Relaxed structures: Pm-3m VIr3(100) on P4/mmm TiAl(001)

1 cell of VIr3(100) on 2 of TiAl(001), with [001] along [110]; the film is strained by +4.4% and +4.4% in the plane and −2.9% along its normal. The learned potential PET-MAD placed the film on the substrate, for up to three pairs of terminations. DFT then relaxed up to 6 Å on each side of the interface, with the rest of the substrate held and the rest of the film rigid, and the same atoms of each slab alone.

The interface (6 Al, 12 Ir, 6 Ti and 4 V atoms), relaxed in r2SCAN+rVV10:
28
Lattice="2.8062 2.8062 0 -2.8062 2.8062 0 0 0 38.4" pbc="T T F"
Al 1.4 1.404 6.852
Al 1.4 4.21 6.852
Ti -0.001 2.806 8.764
Ti 2.805 2.806 8.764
Al 1.402 1.403 10.803
Al 1.402 4.209 10.803
Ti -0.002 2.807 12.8
Ti 2.804 2.807 12.79
Al -1.405 1.405 14.851
Al 1.401 1.405 14.851
Ti -0.002 0.003 16.933
Ti -0.002 2.809 16.876
Ir -1.406 1.409 18.774
Ir 1.4 1.409 18.774
V -0.002 0.004 20.53
Ir -0.003 2.812 20.57
Ir -1.407 1.41 22.427
Ir 1.4 1.409 22.427
V -0.003 0.005 24.23
Ir -0.002 2.812 24.229
Ir -1.406 1.408 26.074
Ir 1.399 1.41 26.075
V -2.795 2.811 27.827
Ir -0.008 2.811 27.935
Ir 1.396 1.402 29.818
Ir 1.392 4.216 29.818
V -0.013 0.021 31.435
Ir 0.002 2.798 31.59

The strained slab of Pm-3m VIr3(100) alone (12 Ir and 4 V atoms), relaxed in r2SCAN+rVV10:
16
Lattice="2.8062 2.8062 0 -2.8062 2.8062 0 0 0 25.92" pbc="T T F"
Ir -1.411 1.423 6.644
Ir 1.396 1.423 6.644
V -0.007 0.021 8.177
Ir -0.007 2.825 8.317
Ir -1.411 1.423 10.226
Ir 1.395 1.422 10.226
V -0.008 0.019 11.975
Ir -0.007 2.826 11.973
Ir -1.41 1.422 13.818
Ir 1.394 1.423 13.819
V 0.007 0.019 15.572
Ir -0.012 2.824 15.68
Ir -1.418 1.423 17.562
Ir 1.391 1.415 17.563
V -0.017 0.035 19.18
Ir -0.002 2.812 19.335

The interface (6 Al, 12 Ir, 6 Ti and 4 V atoms), relaxed in r2SCAN+rVV10:
28
Lattice="2.8062 2.8062 0 -2.8062 2.8062 0 0 0 38.4" pbc="T T F"
Al 1.4 1.404 6.857
Al 1.4 4.21 6.857
Ti -0.001 2.806 8.768
Ti 2.805 2.806 8.768
Al 1.402 1.403 10.807
Al 1.402 4.209 10.807
Ti -0.002 2.806 12.806
Ti 2.805 2.806 12.807
Al -1.405 4.205 14.869
Al 1.401 4.208 14.858
Ti -0.001 2.805 16.924
Ti 2.804 2.805 16.923
Ir 1.391 4.112 18.776
V -1.413 4.123 19.042
Ir -0.008 2.729 20.651
Ir -0.01 5.536 20.651
Ir 1.393 4.129 22.513
V -1.412 4.132 22.587
Ir -0.008 2.726 24.335
Ir -0.01 5.534 24.336
V -1.412 4.129 26.181
Ir 1.395 4.13 26.18
Ir -0.01 2.726 27.982
Ir -0.011 5.532 27.983
Ir 1.389 4.124 29.866
V -1.393 4.14 29.992
Ir -0.005 2.72 31.573
Ir 0.002 5.541 31.573

The strained slab of Pm-3m VIr3(100) alone (12 Ir and 4 V atoms), relaxed in r2SCAN+rVV10:
16
Lattice="2.8062 2.8062 0 -2.8062 2.8062 0 0 0 25.92" pbc="T T F"
Ir 1.393 4.128 6.687
V -1.414 4.147 6.776
Ir -0.011 2.731 8.399
Ir -0.009 5.537 8.399
V -1.412 4.136 10.346
Ir 1.391 4.135 10.303
Ir -0.01 2.731 12.097
Ir -0.012 5.539 12.098
V -1.413 4.135 13.943
Ir 1.394 4.135 13.942
Ir -0.011 2.732 15.744
Ir -0.012 5.538 15.745
Ir 1.388 4.129 17.628
V -1.394 4.145 17.754
Ir -0.006 2.726 19.335
Ir 0.001 5.546 19.335

The interface (6 Al, 12 Ir, 6 Ti and 4 V atoms), relaxed in r2SCAN+rVV10:
28
Lattice="2.8062 2.8062 0 -2.8062 2.8062 0 0 0 38.4" pbc="T T F"
Ti -0.005 2.805 6.95
Ti 2.801 2.805 6.95
Al -1.404 1.406 8.869
Al 1.402 1.406 8.869
Ti -0.001 2.806 10.887
Ti 2.805 2.806 10.887
Al 1.402 1.403 12.924
Al 1.402 4.21 12.923
Ti -0.002 2.807 14.964
Ti 2.805 2.806 14.964
Al 1.401 1.403 16.992
Al 1.401 4.21 16.991
Ir -0.002 2.807 18.666
Ir 2.804 2.807 18.666
V -1.405 1.405 20.421
Ir 1.401 1.403 20.466
Ir -0.002 2.807 22.32
Ir 2.804 2.806 22.32
Ir 1.402 1.404 24.123
V 1.401 4.209 24.124
Ir -0.003 2.807 25.969
Ir 2.805 2.806 25.968
V -1.391 1.403 27.721
Ir 1.397 1.402 27.829
Ir -0.006 2.8 29.712
Ir 2.797 2.808 29.712
V -1.415 1.419 31.329
Ir -1.399 4.196 31.485
